Relaxed structures from a DFT study of interstitial H near the interface of orthorhombic Hf0.5Zr0.5O2(100) on amorphous SiO2

They can include metastable forms and reference structures, such as a clean host or a free molecule. Learned potentials proposed many of the starting structures, and made any amorphous part.

A periodic cell (HHf50O348Si74Zr50, charge -1), relaxed in HSE06:
523
Lattice="11.3553 11.343 0 -11.2586 11.343 0 0 0 25.8547" pbc="T T T"
O -1.606 7.97 0.018
O -2.586 17.32 0.008
O -1.532 19.392 0.021
O 2.951 5.944 0.13
O -0.101 10.232 0.066
O -4.569 12.662 0.137
O -0.036 21.648 0.078
O 4.974 7.668 0.234
O 6.811 12.394 0.208
O 2.941 17.349 0.157
O 0.372 6.767 0.312
O -6.335 7.684 0.266
O -4.033 8.907 0.321
O 7.292 8.863 0.251
O -1.976 13.096 0.293
O 9.379 13.237 0.283
O -5.684 15.793 0.298
O 0.415 18.158 0.33
O -8.824 10.928 0.384
O 2.458 10.912 0.368
O 4.951 15.479 0.421
Zr -2.163 15.471 0.876
Zr -2.197 4.127 0.962
Hf 1.104 4.955 0.965
Hf 3.577 9.291 1.046
Zr -8.769 13.225 0.992
Zr 2.447 13.173 0.964
Hf 1.128 16.329 0.953
Hf -7.732 9.319 1.097
H -7.479 14.713 1.124
Zr -0.003 8.565 1.216
Zr -4.532 10.867 1.212
Zr 0.055 19.972 1.209
Zr 4.707 5.859 1.284
Zr 6.86 10.672 1.318
Zr 4.696 17.191 1.303
Hf -3.086 7.406 1.408
Hf -0.822 11.91 1.444
Hf 10.549 11.976 1.447
Hf 5.957 14.12 1.376
Hf -5.6 14.156 1.364
Hf -3.006 18.782 1.427
O -2.598 10.74 1.776
O 8.825 10.781 1.763
O -6.987 12.624 1.75
O 4.282 12.959 1.789
O -0.351 15.047 1.811
O -0.412 3.708 1.853
O -4.716 6.185 1.866
O 1.869 8.474 1.885
O 1.928 19.791 1.891
O -4.691 17.757 2.018
O -3.638 14.708 2.328
O -5.893 10.063 2.415
O 5.296 10.088 2.39
O 2.062 14.746 2.446
O 7.734 14.663 2.444
O 0.967 1.088 2.494
O 1.929 3.433 2.53
O 0.961 12.428 2.458
O -2.42 5.607 2.598
O 3.181 5.598 2.628
O -1.397 7.925 2.56
O -2.384 16.983 2.59
O -1.334 19.298 2.575
O -7.136 7.914 2.68
O 4.151 7.922 2.661
O -0.315 10.221 2.699
O -4.795 12.404 2.744
O 3.256 16.931 2.662
O -0.205 21.589 2.701
O 6.519 12.356 2.771
O 0.693 6.187 2.941
O 7.503 8.821 2.949
O 0.755 17.485 2.938
O 2.997 10.759 3.034
O -6.01 15.438 2.987
O 5.342 15.381 3.016
O -1.51 1.633 3.123
O -3.777 8.539 3.071
O -8.267 10.636 3.068
O -1.482 12.988 3.093
Zr 0.229 2.846 3.646
Zr 2.421 7.33 3.604
Zr -6.662 11.811 3.649
Zr 4.623 11.843 3.612
Zr 0.289 14.198 3.59
Zr -4.187 16.473 3.619
Zr 2.48 18.674 3.621
Zr -4.246 5.121 3.653
Zr -2.082 9.68 3.73
Zr 9.291 9.731 3.728
Hf 5.661 8.575 3.945
Hf 3.385 4.106 4.002
Hf -1.008 6.314 4.023
Hf -5.632 8.57 3.972
Hf -10.029 10.882 3.991
Hf 1.235 10.883 3.982
Hf -3.323 13.178 3.976
Hf 7.995 13.163 4.034
Hf 3.475 15.421 4.019
Hf -0.954 17.649 4.011
O -7.749 13.338 4.425
O -0.959 4.267 4.543
O -5.484 6.515 4.491
O 5.841 6.537 4.519
O 1.255 8.804 4.507
O -3.215 11.119 4.526
O 3.564 13.338 4.471
O -0.919 15.591 4.511
O 1.302 20.128 4.513
O 8.137 11.129 4.56
O -6.219 10.318 5.045
O 5.081 10.338 5.013
O 0.554 12.632 5.02
O -3.96 14.908 5.023
O 0.523 1.282 5.05
O 2.747 5.828 5.115
O -1.721 8.097 5.071
O 7.351 14.911 5.07
O 2.803 17.16 5.123
O -1.684 19.449 5.055
O -2.837 5.835 5.232
O 1.728 14.895 5.23
O -2.784 17.172 5.219
O 1.684 3.554 5.262
O -7.35 8.071 5.282
O 3.957 8.085 5.262
O -0.597 10.383 5.275
O -5.076 12.641 5.335
O -0.517 21.727 5.284
O 6.258 12.64 5.362
O 0.189 6.543 5.726
O -4.321 8.834 5.696
O 6.98 8.83 5.66
O -8.792 11.106 5.711
O 2.48 11.1 5.708
O -2.093 13.378 5.742
O -6.581 15.611 5.706
O 4.731 15.605 5.722
O 0.231 17.876 5.718
O 9.243 13.393 5.76
Zr -2.197 4.096 6.305
Zr 4.583 6.347 6.272
Zr 0.079 8.639 6.266
Zr -4.445 10.903 6.287
Zr 6.863 10.885 6.284
Zr 2.355 13.147 6.274
Zr -8.944 13.151 6.28
Zr -2.15 15.425 6.282
Zr 4.626 17.681 6.288
Zr 0.128 19.972 6.27
Hf -3.178 7.435 6.599
Hf -7.644 9.677 6.617
Hf 3.653 9.683 6.599
Hf -0.898 11.988 6.596
Hf 10.422 11.986 6.614
Hf -5.407 14.235 6.645
Hf -3.134 18.775 6.583
Hf 1.363 5.146 6.661
Hf 5.908 14.228 6.669
Hf 1.412 16.482 6.651
O -4.88 6.255 7.125
O 1.926 8.581 7.135
O -4.832 17.602 7.124
O 1.973 19.926 7.14
O -0.362 4.003 7.187
O -2.628 10.857 7.184
O 8.68 10.862 7.189
O -7.121 13.107 7.188
O 4.178 13.107 7.194
O -0.317 15.338 7.165
O 0.835 1.144 7.597
O 5.402 10.252 7.643
O 0.869 12.492 7.584
O -1.368 19.313 7.641
O 3.143 5.676 7.691
O -1.41 7.972 7.65
O -5.895 10.25 7.658
O -3.639 14.796 7.702
O 7.675 14.792 7.728
O 3.19 17.016 7.695
O -0.271 10.232 7.824
O -2.483 17.045 7.839
O -0.222 21.572 7.832
O 1.988 3.408 7.948
O -2.532 5.704 7.852
O -7.035 7.995 7.883
O 4.272 7.998 7.868
O 2.033 14.752 7.938
O -4.736 12.519 7.981
O 6.567 12.52 7.997
O 0.761 6.291 8.347
O -3.778 8.587 8.339
O 7.522 8.599 8.316
O 0.807 17.633 8.336
O -1.528 1.776 8.428
O -8.231 10.839 8.372
O 3.07 10.841 8.364
O -1.488 13.124 8.415
O -6.013 15.324 8.413
O 5.295 15.327 8.423
Zr -4.365 5.236 8.915
Zr 2.504 7.448 8.873
Zr -2.077 9.754 8.881
Zr 9.227 9.754 8.882
Zr 0.226 14.24 8.939
Zr -4.317 16.578 8.902
Zr 2.548 18.789 8.879
Zr 0.181 2.9 8.952
Zr -6.513 11.997 8.956
Zr 4.787 11.995 8.954
Hf -10.08 10.837 9.144
Hf 1.223 10.839 9.136
Hf -1.093 6.438 9.183
Hf -1.048 17.778 9.173
Hf 3.428 4.057 9.342
Hf -5.597 8.724 9.291
Hf 5.708 8.723 9.279
Hf -3.325 13.287 9.342
Hf 3.472 15.399 9.346
Hf 7.983 13.287 9.353
O -5.596 6.631 9.694
O 5.712 6.633 9.686
O 1.221 8.789 9.655
O 1.269 20.129 9.66
O -0.982 4.376 9.835
O -0.935 15.718 9.823
O -2.995 11.3 9.979
O 8.315 11.299 9.984
O -7.712 13.33 9.995
O 3.594 13.331 9.995
O 0.652 1.231 10.101
O 0.699 12.577 10.092
O -1.699 8.178 10.236
O -6.128 10.49 10.243
O 5.178 10.487 10.237
O -1.651 19.518 10.229
O 2.739 5.846 10.253
O 2.786 17.19 10.256
O -2.886 5.993 10.406
O -0.584 10.4 10.36
O -3.946 15.067 10.402
O 7.357 15.069 10.415
O -2.839 17.334 10.396
O -0.535 21.74 10.365
O 3.898 8.222 10.548
O 1.613 3.561 10.629
O -7.408 8.222 10.56
O -5.054 12.819 10.631
O 6.253 12.818 10.641
O 1.66 14.905 10.625
O 7.029 8.981 10.938
O 0.017 6.579 11.011
O -4.282 8.982 10.952
O -6.586 15.672 11.043
O 0.063 17.919 11.006
O -2.14 2.235 11.145
O -9.029 10.864 11.121
O 2.279 10.867 11.116
O -2.09 13.578 11.136
O 4.714 15.67 11.05
Zr 4.464 6.426 11.439
Zr 0.131 8.689 11.44
Zr 4.512 17.768 11.448
Zr 0.176 20.028 11.443
Zr -2.259 4.299 11.495
Zr -9.077 12.912 11.507
Zr 2.229 12.912 11.505
Zr -2.209 15.641 11.485
Zr -4.566 10.989 11.681
Zr 6.741 10.987 11.68
Hf -1.28 11.775 11.66
Hf 10.026 11.772 11.664
Hf 1.236 5.285 11.846
Hf -3.07 7.581 11.834
Hf 1.283 16.629 11.845
Hf -3.023 18.922 11.825
Hf -5.348 14.412 12.1
Hf 5.958 14.411 12.107
O -4.917 6.403 12.158
O 6.391 6.402 12.15
O 1.818 8.268 12.291
Hf -7.958 9.521 12.315
Hf 3.353 9.522 12.305
O 1.861 19.611 12.296
O -0.439 4.014 12.516
O -0.39 15.355 12.512
O 0.272 1.503 12.594
O -2.854 11.154 12.597
O 8.45 11.151 12.6
O 0.321 12.848 12.593
O 3.007 5.842 12.824
O 3.052 17.188 12.828
O -1.411 8.206 12.88
O -0.347 10.355 12.94
O -1.368 19.548 12.878
O -0.305 21.696 12.946
O -2.523 5.829 12.994
O -7.799 12.359 12.971
O 3.51 12.365 12.969
O -2.474 17.17 12.984
O -6.146 10.42 13.081
O 5.16 10.421 13.076
O -5.184 12.636 13.133
O 6.125 12.636 13.14
O -6.683 7.763 13.186
O 4.625 7.764 13.175
O -3.804 15.179 13.221
O 7.504 15.179 13.229
O 1.893 3.297 13.268
O 1.948 14.64 13.265
Si 0.282 2.887 13.403
Si 0.337 14.232 13.401
O -4.01 8.31 13.532
O 7.294 8.313 13.521
Si -5.193 7.265 13.571
Si 6.114 7.265 13.562
O -6.726 14.784 13.565
O 4.585 14.789 13.575
O 0.805 5.871 13.768
Si -6.475 11.875 13.778
Si 4.831 11.874 13.779
O 0.848 17.212 13.768
Si -0.97 9.301 14.015
Si -0.932 20.642 14.019
Si -3.491 5.179 14.144
Si -3.441 16.523 14.136
O -8.599 9.878 14.186
O 2.714 9.881 14.176
Si 2.28 6.147 14.314
Si 2.321 17.491 14.318
Si 3.166 3.531 14.374
Si 3.216 14.876 14.379
O -4.812 6.049 14.616
O -4.762 17.394 14.608
O 0.309 8.751 14.817
O 0.347 20.094 14.822
O -0.272 2.684 14.857
O -0.193 14.037 14.864
O -2.101 9.602 15.132
O 9.193 9.597 15.134
O 2.899 4.911 15.163
O 2.531 7.462 15.191
Si 1.879 8.951 15.177
O 2.942 16.255 15.166
O 2.567 18.805 15.2
Si 1.916 20.294 15.186
O -6.507 12.029 15.406
O 4.797 12.023 15.407
O -2.618 4.997 15.489
O -8.397 13.72 15.471
O 2.918 13.725 15.483
O -2.568 16.341 15.481
O -10.908 11.64 15.975
O 0.407 11.646 15.989
Si -0.243 1.775 16.188
Si -0.188 13.124 16.192
Si -7.168 13.183 16.365
Si 4.149 13.181 16.371
O -1.783 7.352 16.465
O -6.205 14.492 16.548
O -1.745 18.695 16.466
Si -2.086 8.941 16.625
O -1.747 12.949 16.567
O 9.562 12.932 16.599
O 5.123 14.482 16.551
Si -2.051 20.283 16.63
Si -1.9 5.766 16.732
O 1.787 9.564 16.696
Si -1.862 17.109 16.732
O 1.822 20.911 16.704
O -0.505 5.012 17.057
O -0.469 16.352 17.068
Si 0.58 21.848 17.149
Si 0.548 10.5 17.15
O 0.552 2.642 17.295
O 0.59 13.984 17.317
O -3.775 14.386 17.343
O -3.513 9.134 17.42
O 7.787 9.136 17.437
O -0.853 9.685 17.389
O 7.551 14.385 17.367
O -0.816 21.029 17.389
Si -2.555 13.49 17.85
Si -5.231 14.898 17.771
Si 6.09 14.897 17.776
O -7.612 12.745 17.866
O 3.712 12.745 17.876
Si 8.771 13.494 17.883
Si -0.21 3.81 18.117
O -2.679 5.548 18.115
Si -0.187 15.149 18.131
O -2.65 16.896 18.108
O -5.178 16.47 18.178
O 6.144 16.472 18.171
O 0.846 11.333 18.509
O -10.505 11.364 18.501
O -1.547 3.085 18.714
O -3.123 12.221 18.651
O 8.198 12.248 18.714
O -1.53 14.417 18.704
Si -4.209 8.891 18.892
Si 7.073 8.893 18.902
Si -3.969 5.785 19.018
Si -3.932 17.127 19.024
O -5.711 14.047 19.054
O 5.602 14.062 19.067
O -5.816 9.043 19.198
O 5.46 9.033 19.186
O 0.682 4.322 19.332
O -3.985 7.357 19.289
O 7.311 7.358 19.301
Si -7.036 13.171 19.34
Si 4.285 13.175 19.351
O 0.683 15.661 19.363
O 1.278 6.886 19.687
O 1.344 18.213 19.688
O -3.471 9.915 19.897
O 7.77 9.937 19.919
Si 0.332 10.934 19.989
Si -2.788 11.369 19.976
Si 8.513 11.361 20.02
O 0.698 20.701 19.991
Si 0.374 22.262 19.982
O 0.589 9.361 20.051
O -6.621 11.837 20.12
O 4.716 11.85 20.139
O 10.072 11.126 20.175
O -1.219 11.222 20.154
O -3.843 5.052 20.443
Si 1.188 5.421 20.369
O -8.173 8.654 20.426
O 3.099 8.68 20.432
O -7.972 13.996 20.389
O 3.344 13.993 20.401
O -3.787 16.374 20.435
Si 1.206 16.761 20.39
Si 1.556 8.213 20.574
Si -6.575 8.771 20.629
Si 4.703 8.766 20.619
Si 1.635 19.55 20.555
O 2.672 5.097 20.878
O 2.675 16.414 20.925
O 1.071 11.752 21.149
O -10.267 11.742 21.153
O -3.316 12.2 21.222
O 5.127 15.694 21.244
O 8.05 12.202 21.293
O -6.157 15.649 21.253
Si 3.573 3.894 21.43
O -6.039 7.447 21.392
O 5.237 7.432 21.362
Si 3.614 15.233 21.446
O 0.227 5.495 21.674
O -6.23 9.933 21.704
O 5.067 9.921 21.698
Si -6.595 11.494 21.707
Si 4.728 11.487 21.721
Si -4.65 15.917 21.724
Si 6.634 15.946 21.721
O 0.242 16.88 21.688
O 1.049 7.932 22.088
O 1.105 19.308 22.069
O -3.999 14.554 22.271
O 7.274 14.579 22.267
O -8.008 11.732 22.388
O 3.317 11.74 22.405
Si -4.025 12.956 22.422
Si 7.29 12.985 22.447
O -5.541 12.412 22.505
O 5.797 12.384 22.53
Si -9.577 11.971 22.581
Si 1.744 11.969 22.586
Si 0.472 6.606 22.839
O -4.722 17.092 22.836
Si 0.514 17.999 22.839
O -4.784 5.75 22.865
Si -5.792 7.021 22.939
Si 5.511 7.002 22.904
O 3.312 3.678 23.013
O 3.397 14.997 23.037
O 1.376 2.107 23.155
O 1.436 13.448 23.166
O 4.128 6.67 23.645
O -0.886 6.742 23.694
O -10.079 10.918 23.711
O 1.222 10.897 23.692
O 4.178 18.038 23.683
O -0.834 18.165 23.701
O 1.65 6.217 23.849
O -5.078 8.206 23.805
O 6.21 8.204 23.758
O -3.203 12.577 23.764
O 8.12 12.727 23.812
O 1.695 17.609 23.848
Si 2.463 2.86 24.135
Si 2.537 14.181 24.149
Si 2.872 6.915 24.665
Si 2.904 18.31 24.683
O -7.937 13.136 24.972
O 3.344 13.077 24.985
O 2.699 8.437 25.171
Si -3.268 13.294 25.197
O -3.378 14.872 25.233
O 2.752 19.832 25.187
Si -1.106 6.433 25.289
Si -5.389 8.704 25.298
Si 5.912 8.688 25.254
Si -10.133 11.131 25.298
Si 1.138 11.078 25.281
Si 7.987 13.236 25.315
Si -1.044 17.841 25.294
O 1.803 3.611 25.451
O 1.901 14.918 25.498
O -0.556 16.195 25.525
O -0.633 4.798 25.554
O -6.066 10.144 25.626
O 5.236 10.107 25.633
O 7.489 14.735 25.665
O 0.64 1.255 25.82
O -2.665 5.899 25.834
O 0.634 12.54 25.798
